Relaxed surfaces of Ba4La2GaFe3O12F2 (Pmma)

Miller indices refer to the conventional cell with roughly a = 5.6 Å, b = 5.6 Å, c = 21.7 Å. A slab's termination, or an adsorbate's site, needn't be the most stable one. Unless it was free, the lattice is the bulk crystal's, which may come from another functional.

A (001) slab (8 Ba, 4 F, 6 Fe, 2 Ga, 4 La and 24 O atoms), relaxed in r2SCAN+U:
48
Lattice="5.5872 0 0 0 5.587 0 0 0 35.5513" pbc="T T F"
F 1.397 0 8.022
F 4.19 2.793 8.102
Ba 4.19 0 8.643
Ba 1.397 2.793 8.642
O 0.016 1.381 10.409
O 2.778 1.381 10.409
O 0.016 4.206 10.409
O 2.778 4.206 10.409
Ga 1.397 0 10.718
Fe 4.19 2.793 10.703
O 1.397 0 12.621
Ba 4.19 0 12.558
Ba 1.397 2.793 12.558
O 4.19 2.793 12.615
Fe 1.397 0 14.609
Fe 4.19 2.793 14.612
O 2.795 1.398 14.795
O 5.585 1.398 14.795
O 2.795 4.189 14.795
O 5.585 4.189 14.795
La 4.19 0 16.366
La 1.397 2.793 16.365
O 1.397 0 16.844
O 4.19 2.793 16.849
O 4.19 0 18.707
O 1.397 2.793 18.702
La 1.397 0 19.185
La 4.19 2.793 19.186
O 0.002 1.398 20.756
O 2.792 1.398 20.756
O 0.002 4.189 20.756
O 2.792 4.189 20.756
Fe 4.19 0 20.942
Fe 1.397 2.793 20.94
O 4.19 0 22.93
O 1.397 2.793 22.936
Ba 1.397 0 22.993
Ba 4.19 2.793 22.993
Ga 4.19 0 24.833
Fe 1.397 2.793 24.848
O 2.81 1.381 25.142
O 5.571 1.381 25.142
O 2.81 4.206 25.142
O 5.571 4.206 25.142
Ba 1.397 0 26.909
Ba 4.19 2.793 26.909
F 1.397 2.793 27.449
F 4.19 0 27.529

A (111) slab (24 Ba, 12 F, 18 Fe, 6 Ga, 12 La and 72 O atoms), relaxed in r2SCAN+U:
144
Lattice="7.9013 0 0 3.9508 22.1415 0 0 0 28.1505" pbc="T T F"
O 1.241 2.416 7.742
O 4.853 2.509 7.729
Fe 6.691 3.06 8.009
Ga 2.986 2.94 8.068
O 6.86 4.836 8.297
O 3.005 4.743 8.397
Fe 2.961 6.583 8.732
O 8.919 6.912 8.708
O 4.888 6.955 8.711
Fe 6.894 6.784 8.767
O 6.911 8.827 9.448
F 8.882 20.039 9.447
Ba 0.998 0.52 9.503
F 4.952 20.058 9.47
Ba 4.956 0.47 9.589
La 2.951 11.245 9.605
O 4.942 12.595 9.592
O 8.872 12.613 9.59
O 6.904 2.245 9.704
O 2.953 9.06 9.731
La 6.909 11.106 9.72
O 3.023 2.18 9.884
Ba 0.948 4.362 10.157
Ba 6.927 14.995 10.184
Ba 2.95 15.069 10.163
Ba 4.928 4.413 10.284
O 4.936 16.93 10.448
O 8.897 16.927 10.465
O 2.957 6.434 10.657
O 6.902 6.419 10.653
Ba 6.922 18.838 10.709
Ba 10.863 18.866 10.71
La 4.903 8.118 10.87
La 8.907 8.109 10.865
O 5.138 10.448 11.422
O 8.683 10.459 11.407
F 10.846 21.605 11.388
F 6.937 21.67 11.414
O 2.959 12.369 11.655
Fe 4.943 12.594 11.694
O 6.908 12.592 11.664
Fe 8.874 12.59 11.7
O 0.917 1.849 11.761
O 5.021 1.848 11.8
Fe 2.963 2.152 11.883
Ga 6.919 2.168 11.946
O 4.882 14.549 11.954
O 8.945 14.544 11.976
O 2.957 4.01 12.212
O 6.915 4.024 12.205
Ga 8.895 16.441 12.337
Fe 4.935 16.45 12.324
O 6.947 16.691 12.407
O 10.838 16.743 12.419
Fe 2.952 5.978 12.563
Fe 6.911 5.992 12.566
O 4.928 6.17 12.585
O 8.887 6.168 12.581
F 4.951 19.162 12.863
F 8.88 19.192 12.871
O 2.933 8.183 13.037
O 6.931 8.148 13.087
La 2.959 10.5 13.445
La 6.904 10.498 13.383
Ba 4.939 21.883 13.443
Ba 8.896 21.888 13.47
O 8.886 12.137 13.623
O 4.929 12.158 13.616
O 2.958 1.53 13.783
O 6.929 1.526 13.786
Ba 2.964 14.281 14.004
Ba 6.912 14.279 14.001
Ba 0.985 3.63 14.138
Ba 4.94 3.624 14.153
O 4.954 16.382 14.36
O 8.888 16.377 14.368
O 6.917 5.748 14.532
O 2.95 5.773 14.527
La 8.88 7.409 14.714
Ba 6.915 18.163 14.7
Ba 10.871 18.166 14.686
La 4.937 7.409 14.757
O 8.932 9.724 15.108
O 4.887 9.76 15.069
F 6.926 20.856 15.281
F 10.859 20.888 15.284
O 6.912 11.711 15.559
O 2.952 11.766 15.572
Fe 4.945 11.915 15.583
Fe 8.869 11.932 15.587
O 1.019 1.159 15.734
O 4.91 1.22 15.737
Ga 2.956 1.467 15.811
Fe 6.926 1.456 15.825
O 4.961 13.884 15.944
O 8.864 13.898 15.938
O 2.906 3.363 16.173
O 6.968 3.359 16.195
Ga 4.949 15.739 16.198
Fe 8.882 15.756 16.267
O 3.051 16.051 16.346
Fe 2.97 5.316 16.449
O 6.843 16.068 16.393
O 4.937 5.318 16.482
Fe 6.902 5.314 16.453
O 8.884 5.536 16.496
O 3.152 7.446 16.744
O 6.706 7.463 16.722
F 8.912 18.378 16.734
F 4.92 18.444 16.76
La 2.929 9.789 17.27
La 6.931 9.8 17.294
Ba 4.953 21.182 17.437
Ba 8.88 21.212 17.442
O 4.93 11.491 17.497
O 8.881 11.474 17.491
O 2.963 0.98 17.685
O 6.919 0.98 17.7
Ba 2.953 13.495 17.857
Ba 1.002 2.841 17.985
Ba 4.928 2.911 17.965
Ba 6.873 13.549 18.003
O 8.953 15.727 18.263
La 4.936 6.802 18.426
O 8.878 8.848 18.418
La 8.891 6.664 18.545
O 4.928 15.661 18.457
O 2.973 5.294 18.559
O 6.9 5.314 18.556
Ba 10.884 17.44 18.557
O 4.939 9.081 18.7
Ba 6.925 17.385 18.655
F 6.928 19.99 18.694
F 10.855 20.011 18.686
O 2.913 10.95 19.435
O 6.945 10.999 19.444
Fe 4.916 11.124 19.383
Fe 8.89 11.325 19.416
O 8.939 13.165 19.75
O 4.878 13.07 19.858
Fe 4.7 14.845 20.146
Ga 8.918 14.968 20.085
O 2.874 15.404 20.43
O 7.184 15.499 20.416

A (110) slab (24 Ba, 12 F, 18 Fe, 6 Ga, 12 La and 72 O atoms), relaxed in r2SCAN+U:
144
Lattice="7.9013 0 0 0 21.7862 0 0 0 25.7182" pbc="T T F"
O 3.035 18.197 7.738
O 6.842 18.199 7.738
O 2.971 7.998 7.83
O 6.902 7.986 7.83
O 6.927 3.562 7.946
O 2.908 13.761 7.878
O 6.966 13.759 7.88
O 4.939 15.89 7.896
O 0.984 15.988 7.877
Ga 4.938 17.739 7.93
Fe 0.985 17.813 7.91
Ba 0.99 1.827 8.04
Ba 4.934 1.878 8.012
O 2.947 3.561 7.975
Ba 0.989 5.612 8.042
Fe 4.939 13.973 7.97
Fe 0.985 14.108 7.96
Ba 4.932 5.675 8.058
La 0.983 9.371 8.089
La 4.938 9.488 8.211
O 4.934 11.748 8.323
F 0.982 21.098 8.294
F 4.944 21.181 8.342
O 0.988 11.495 8.54
Ba 2.975 20.073 9.692
Ba 6.9 20.068 9.695
O 2.917 5.726 9.833
O 6.954 5.725 9.841
La 2.942 12.255 9.805
La 6.932 12.254 9.814
Ba 2.972 16.054 9.781
Ba 6.902 16.053 9.787
O 0.986 18.209 9.779
O 4.939 18.184 9.807
F 2.96 1.204 9.919
F 6.913 1.253 9.922
O 1.006 3.545 9.943
O 4.915 3.585 9.93
Ga 2.956 3.813 9.95
Fe 2.972 7.71 9.942
O 4.939 7.711 9.898
Fe 6.902 7.713 9.941
O 0.985 7.893 9.912
O 0.988 13.941 9.879
O 4.935 13.93 9.897
Fe 6.918 3.802 9.951
O 3.137 9.836 9.978
O 6.738 9.836 9.959
O 2.962 13.857 11.836
O 6.912 13.888 11.832
Fe 0.99 14.081 11.834
Fe 4.934 14.068 11.838
O 0.997 16.058 11.825
O 4.928 16.06 11.834
Ga 0.99 17.946 11.784
Fe 4.933 17.955 11.778
O 2.922 18.292 11.782
O 6.954 18.277 11.784
F 4.938 20.729 11.847
F 0.987 20.773 11.846
O 2.967 3.54 11.904
O 6.906 3.539 11.944
O 2.955 7.81 11.895
O 6.919 7.825 11.896
Ba 0.983 1.723 11.969
Ba 4.939 1.721 11.959
Ba 0.985 5.645 11.964
Ba 4.939 5.645 11.956
La 0.99 9.474 11.997
La 4.934 9.479 11.951
O 0.949 11.824 11.968
O 4.973 11.829 12.025
O 2.927 9.952 13.693
O 6.95 9.957 13.75
La 6.91 12.306 13.721
Ba 6.916 20.058 13.748
La 2.965 12.301 13.767
O 0.98 13.955 13.822
O 4.944 13.971 13.823
Ba 2.96 16.136 13.762
Ba 6.915 16.136 13.754
O 0.993 18.241 13.774
O 4.932 18.24 13.814
Ba 2.96 20.059 13.759
F 6.912 1.007 13.872
F 2.962 1.051 13.871
O 0.945 3.503 13.934
O 4.977 3.488 13.936
Fe 2.966 3.825 13.939
Ga 6.909 3.834 13.933
O 2.971 5.72 13.883
O 6.902 5.723 13.893
Fe 2.966 7.713 13.879
Fe 6.91 7.699 13.883
O 0.987 7.893 13.885
O 4.937 7.924 13.882
O 4.762 11.945 15.739
O 6.911 7.84 15.839
O 2.964 7.851 15.821
O 1.16 11.944 15.759
O 6.914 13.887 15.806
Fe 0.997 14.067 15.777
O 2.961 14.069 15.82
Fe 4.927 14.07 15.775
Fe 0.981 17.978 15.766
Ga 4.943 17.967 15.768
O 2.984 18.195 15.788
O 6.893 18.235 15.775
F 0.987 20.527 15.796
F 4.939 20.576 15.799
O 2.96 3.596 15.911
O 6.913 3.572 15.938
Ba 0.997 5.728 15.931
Ba 4.927 5.727 15.937
La 0.967 9.527 15.903
La 4.958 9.525 15.913
O 0.945 16.055 15.877
O 4.982 16.055 15.885
Ba 0.999 1.713 16.023
Ba 4.924 1.707 16.025
O 6.911 10.285 17.178
F 2.956 0.6 17.376
F 6.918 0.682 17.423
O 2.966 10.033 17.395
La 2.962 12.292 17.507
La 6.917 12.41 17.628
Fe 2.96 7.807 17.748
Ba 2.966 16.105 17.659
Ba 6.91 16.169 17.676
O 4.952 18.22 17.743
Ba 2.966 19.902 17.706
Ba 6.909 19.953 17.677
Ga 2.961 4.041 17.788
Fe 6.914 3.967 17.808
O 6.915 5.792 17.841
O 2.96 5.891 17.822
Fe 6.914 7.673 17.758
O 0.934 8.022 17.838
O 4.991 8.019 17.84
O 0.972 18.219 17.772
O 0.998 13.795 17.888
O 4.928 13.782 17.888
O 1.058 3.581 17.98
O 4.865 3.583 17.98

A (112) slab (24 Ba, 12 F, 18 Fe, 6 Ga, 12 La and 72 O atoms), relaxed in r2SCAN+U with the first 76 atoms held:
144
Lattice="7.9013 0 0 0.0003 23.1747 0 0 0 30.1134" pbc="T T F"
Ba 2.963 13.469 12.196
Ba 6.913 13.469 12.196
O 2.963 2.362 12.37
O 6.913 2.365 12.371
O 0.987 8.76 12.589
O 4.938 8.755 12.587
O 0.987 15.48 12.947
O 4.939 15.494 12.908
Ba 0.988 21.097 12.861
Ba 4.938 21.098 12.861
Fe 6.913 4.235 13.049
Fe 2.963 4.24 13.051
O 0.989 4.408 13.112
O 4.936 4.408 13.113
O 2.965 10.685 13.287
O 6.912 10.685 13.288
Fe 4.938 10.853 13.348
Fe 0.987 10.858 13.35
Ba 2.963 17.17 13.538
Ba 6.913 17.171 13.539
O 2.962 22.773 13.491
O 6.914 22.788 13.452
O 2.963 6.338 13.812
O 6.913 6.333 13.81
O 0.987 12.728 14.028
O 4.938 12.731 14.029
Ba 0.987 1.624 14.204
Ba 4.938 1.624 14.204
F 2.963 19.754 14.475
F 6.913 19.785 14.487
La 2.963 8.536 14.609
La 6.913 8.536 14.609
Ga 0.987 14.512 14.675
Fe 4.938 14.52 14.678
O 2.942 14.814 14.786
O 6.934 14.814 14.784
O 2.963 3.735 14.967
O 6.913 3.734 14.971
O 0.987 10.011 15.146
O 4.938 10.012 15.142
O 1.008 22.107 15.328
O 4.917 22.107 15.329
Ga 2.963 22.409 15.438
Fe 6.913 22.401 15.435
La 0.987 5.21 15.504
La 4.938 5.21 15.504
F 4.938 17.136 15.627
F 0.987 17.167 15.638
Ba 2.963 12.122 15.91
Ba 6.913 12.122 15.91
O 2.963 1.018 16.085
O 6.913 1.016 16.084
O 0.987 7.408 16.301
O 4.938 7.413 16.303
O 0.988 14.147 16.622
Ba 4.938 19.75 16.575
Ba 0.987 19.751 16.575
O 4.937 14.133 16.661
Fe 2.963 2.888 16.763
Fe 6.913 2.893 16.765
O 0.985 3.061 16.827
O 4.94 3.062 16.826
O 2.961 9.338 17.002
O 6.915 9.338 17.001
Fe 0.987 9.506 17.062
Fe 4.938 9.511 17.064
O 2.964 21.441 17.166
O 6.913 21.426 17.205
Ba 2.963 15.824 17.252
Ba 6.913 15.823 17.252
O 2.963 4.986 17.524
O 6.913 4.991 17.526
O 0.987 11.384 17.743
O 4.938 11.381 17.742
Ba 0.987 0.277 17.918
Ba 4.938 0.277 17.917
O 1.289 1.577 7.605
O 4.831 1.702 7.608
Ga 2.991 2.135 8.041
Fe 6.656 2.218 7.962
O 6.862 3.892 8.573
O 3.004 3.847 8.682
Ba 1.013 22.719 9.106
Ba 4.941 22.649 9.191
Fe 2.965 5.608 9.399
Fe 6.899 5.664 9.412
O 0.976 5.821 9.404
O 4.937 5.864 9.414
O 6.9 1.124 9.459
O 3.032 1.086 9.716
Ba 0.959 3.085 10.379
Ba 4.917 3.103 10.515
O 2.952 7.623 10.536
O 6.917 7.612 10.515
F 2.97 21.642 10.742
F 6.917 21.646 10.665
La 2.959 9.75 11.085
La 6.915 9.748 11.089
O 2.961 4.983 11.239
O 6.908 4.97 11.221
O 0.983 11.279 11.307
O 4.943 11.279 11.31
O 0.924 0.413 11.517
O 5.016 0.397 11.547
Fe 2.959 0.577 11.718
La 0.991 6.554 11.745
Ga 6.922 0.559 11.794
La 4.929 6.565 11.75
F 0.982 18.581 12.395
F 4.944 18.586 12.393
F 2.969 18.34 17.725
F 6.908 18.334 17.713
Ga 4.946 13.187 18.319
La 2.953 7.181 18.363
La 6.917 7.193 18.368
Fe 0.984 13.169 18.396
O 3.04 13.349 18.567
O 6.85 13.333 18.596
O 2.967 2.468 18.805
O 6.908 2.466 18.804
O 0.986 8.763 18.875
O 4.932 8.776 18.892
La 0.984 3.996 19.028
La 4.938 3.998 19.025
F 0.995 15.279 19.372
F 4.941 15.275 19.449
O 0.978 6.123 19.577
O 4.939 6.134 19.599
Ba 2.941 10.643 19.598
Ba 6.885 10.662 19.734
O 1.056 12.66 20.397
O 2.961 7.882 20.699
O 6.901 7.925 20.71
Fe 0.989 8.138 20.714
Fe 4.924 8.082 20.701
O 4.925 12.622 20.654
Ba 2.966 14.272 20.923
Ba 6.939 14.202 21.008
O 1.028 9.899 21.432
O 4.887 9.854 21.541
Ga 1.015 11.611 22.072
Fe 4.681 11.528 22.152
O 2.855 12.044 22.505
O 7.215 12.169 22.509

A (113) slab (24 Ba, 12 F, 18 Fe, 6 Ga, 12 La and 72 O atoms), relaxed in r2SCAN+U:
144
Lattice="7.9013 0 0 3.951 24.8013 0 0 0 26" pbc="T T F"
Ba 4.92 3.509 8.091
Ba 1.003 3.74 8.054
O 1.175 0.823 8.15
O 4.597 0.871 8.238
O 2.963 12.328 8.173
O 6.917 12.361 8.195
Fe 4.934 12.792 8.492
Fe 8.913 12.803 8.529
F 4.925 20.629 8.524
O 4.838 17.562 8.605
F 8.809 20.691 8.621
O 2.965 5.311 8.785
O 6.918 5.327 8.774
Ga 2.897 0.932 8.869
Fe 7.341 0.894 8.949
O 2.965 8.139 8.854
O 6.909 8.161 8.854
O 8.868 17.573 8.998
O 4.898 14.426 9.258
O 8.936 14.415 9.347
Ba 6.888 18.971 9.347
Ba 10.797 19.101 9.425
O 6.953 2.663 9.516
Ba 8.839 23.021 9.515
O 2.848 2.673 9.598
La 4.948 6.98 9.63
La 8.878 7.024 9.631
La 2.978 10.228 9.558
La 6.899 10.256 9.55
Ba 4.971 22.829 9.629
Fe 4.875 16.259 9.714
O 4.937 11.647 10.036
O 8.892 11.577 10.006
Ga 9.142 16.154 10.011
O 3.13 16.38 10.344
O 6.536 16.477 10.279
O 10.867 24.428 10.324
O 6.84 24.573 10.328
Fe 6.912 4.496 10.543
Fe 2.957 4.503 10.569
O 4.935 4.543 10.612
O 0.982 4.669 10.656
F 10.864 21.537 10.919
O 8.912 8.945 11.018
O 4.915 8.987 10.989
Ba 6.862 13.886 11.082
F 6.896 21.66 11.098
Ba 3.051 13.768 11.159
Ba 4.932 1.641 11.365
Ba 1.027 1.683 11.48
F 4.871 18.819 11.636
O 6.838 6.344 11.701
O 3.019 6.313 11.754
F 8.967 18.795 11.797
O 2.962 10.816 11.913
O 6.914 10.778 11.911
O 8.865 15.605 11.909
Fe 4.951 10.932 12.022
Fe 8.874 10.954 11.991
O 4.979 23.675 12.129
O 8.835 23.674 12.065
Ga 10.847 23.88 12.221
O 2.953 3.559 12.348
O 6.923 3.604 12.34
O 4.948 15.461 12.291
Fe 6.912 23.822 12.338
La 2.96 8.42 12.848
O 8.867 12.72 12.806
La 6.908 8.406 12.878
O 4.965 12.656 12.932
Ba 3.023 17.197 12.896
Ba 6.866 17.201 12.855
O 6.884 0.816 13.067
La 4.941 5.066 13.121
Ba 4.876 21.076 13.102
Ba 8.934 21.072 13.144
O 2.982 0.752 13.194
La 0.987 5.052 13.151
O 4.925 9.868 13.66
O 8.896 9.913 13.651
Fe 8.888 14.451 13.662
O 10.852 22.812 13.708
Ga 4.953 14.393 13.778
O 2.92 14.598 13.87
O 6.965 14.599 13.934
Fe 2.975 2.519 14.008
Fe 6.898 2.54 13.978
O 0.986 2.656 14.087
O 4.935 2.694 14.089
O 6.934 22.669 14.09
O 8.83 7.158 14.246
F 6.833 19.479 14.202
O 5.011 7.128 14.298
F 10.929 19.454 14.363
Ba 2.921 11.789 14.52
Ba 6.916 11.831 14.634
Ba 4.847 24.505 14.84
F 8.904 16.613 14.901
Ba 8.938 24.387 14.917
O 2.937 4.526 14.981
O 6.933 4.484 15.011
F 4.935 16.736 15.079
O 2.966 8.802 15.343
O 6.914 8.929 15.387
Fe 8.892 8.968 15.43
Fe 4.936 8.976 15.456
O 8.96 13.701 15.671
O 4.933 13.846 15.675
O 9.264 21.795 15.719
O 4.768 21.892 15.655
O 6.912 1.825 15.964
O 2.957 1.895 15.993
Ga 6.658 22.119 15.988
Fe 10.924 22.014 16.283
La 0.969 3.243 16.441
La 4.949 3.216 16.449
La 2.971 6.447 16.368
La 6.9 6.492 16.369
O 9.001 10.798 16.402
Ba 2.927 15.444 16.37
O 4.896 10.809 16.483
Ba 6.961 15.252 16.484
Ba 5.002 19.172 16.575
Ba 8.912 19.302 16.651
O 10.901 23.847 16.74
O 6.864 23.857 16.652
Fe 4.508 12.578 17.05
O 6.932 20.7 17.001
O 0.983 5.333 17.145
O 4.94 5.311 17.145
Ga 8.952 12.54 17.13
O 4.931 8.145 17.225
O 8.884 8.161 17.214
F 6.99 17.582 17.378
O 10.961 20.712 17.393
Fe 2.936 0.669 17.471
Fe 6.915 0.679 17.507
F 2.973 17.644 17.475
O 0.985 1.143 17.826
O 4.932 1.111 17.804
O 2.773 12.649 17.849
O 7.251 12.601 17.761
Ba 2.945 9.732 17.945
Ba 6.929 9.963 17.909
